Relaxed structures: CaScSb

One point defect at a time was put into CaScSb: Sb-on-Ca antisite; Sc vacancy. The perfect cell has 30 atoms. Its lattice was held, and the atoms relaxed.

CaScSb (I4/mmm), relaxed in PBEsol (Quantum ESPRESSO):
{"group": "I4/mmm", "cell": {"a": 4.458, "c": 16.04}, "sites": [["Ca", "4e", 0, 0, 0.1721], ["Sb", "4e", 0, 0, 0.3722], ["Sc", "4c", 0, 0.5, 0]]}

A neutral Sb-on-Ca antisite in CaScSb (I4/mmm), 30-atom cell, relaxed in PBEsol (Quantum ESPRESSO):
{"group": "I4", "cell": {"a": 9.969, "c": 16.04}, "sites": [["Ca", "2a", 0, 0, 0.5705], ["Ca", "8c", 0.0986, 0.7062, 0.073], ["Ca", "8c", 0.1058, 0.7032, 0.7261], ["Sb", "2a", 0, 0, 0.0212], ["Sb", "2a", 0, 0, 0.2737], ["Sb", "2a", 0, 0, 0.7691], ["Sb", "8c", 0.0984, 0.7003, 0.5263], ["Sb", "8c", 0.1037, 0.6823, 0.2725], ["Sc", "4b", 0, 0.5, 0.3989], ["Sc", "8c", 0.0979, 0.2013, 0.8983], ["Sc", "8c", 0.1012, 0.1995, 0.3957]]}

A neutral Sc vacancy in CaScSb (I4/mmm), 30-atom cell, relaxed in PBEsol (Quantum ESPRESSO):
{"group": "C2/m", "cell": {"a": 14.099, "b": 16.04, "c": 9.969, "beta": 135.0}, "sites": [["Ca", "4h", 0, 0.1724, 0.5], ["Ca", "8j", 0.1017, 0.3298, 0.3016], ["Ca", "8j", 0.1953, 0.1729, 0.0988], ["Sb", "4h", 0, 0.3743, 0.5], ["Sb", "8j", 0.1011, 0.1317, 0.3058], ["Sb", "8j", 0.2022, 0.3745, 0.0975], ["Sc", "2b", 0, 0.5, 0], ["Sc", "4i", 0.0938, 0.5, 0.7929], ["Sc", "4i", 0.0958, 0, 0.82], ["Sc", "4i", 0.1942, 0, 0.598], ["Sc", "4i", 0.2201, 0.5, 0.6271]]}

A neutral Sc vacancy in CaScSb (I4/mmm), 30-atom cell, relaxed in r2SCAN (VASP):
{"group": "C2/m", "cell": {"a": 14.34, "b": 16.168, "c": 10.14, "beta": 135.0}, "sites": [["Ca", "4h", 0, 0.1717, 0.5], ["Ca", "8j", 0.102, 0.3304, 0.3021], ["Ca", "8j", 0.1948, 0.1717, 0.0982], ["Sb", "4h", 0, 0.3738, 0.5], ["Sb", "8j", 0.1015, 0.1316, 0.3066], ["Sb", "8j", 0.2017, 0.3738, 0.0974], ["Sc", "2b", 0, 0.5, 0], ["Sc", "4i", 0.0959, 0.5, 0.7942], ["Sc", "4i", 0.0961, 0, 0.818], ["Sc", "4i", 0.1944, 0, 0.5995], ["Sc", "4i", 0.2174, 0.5, 0.6236]]}
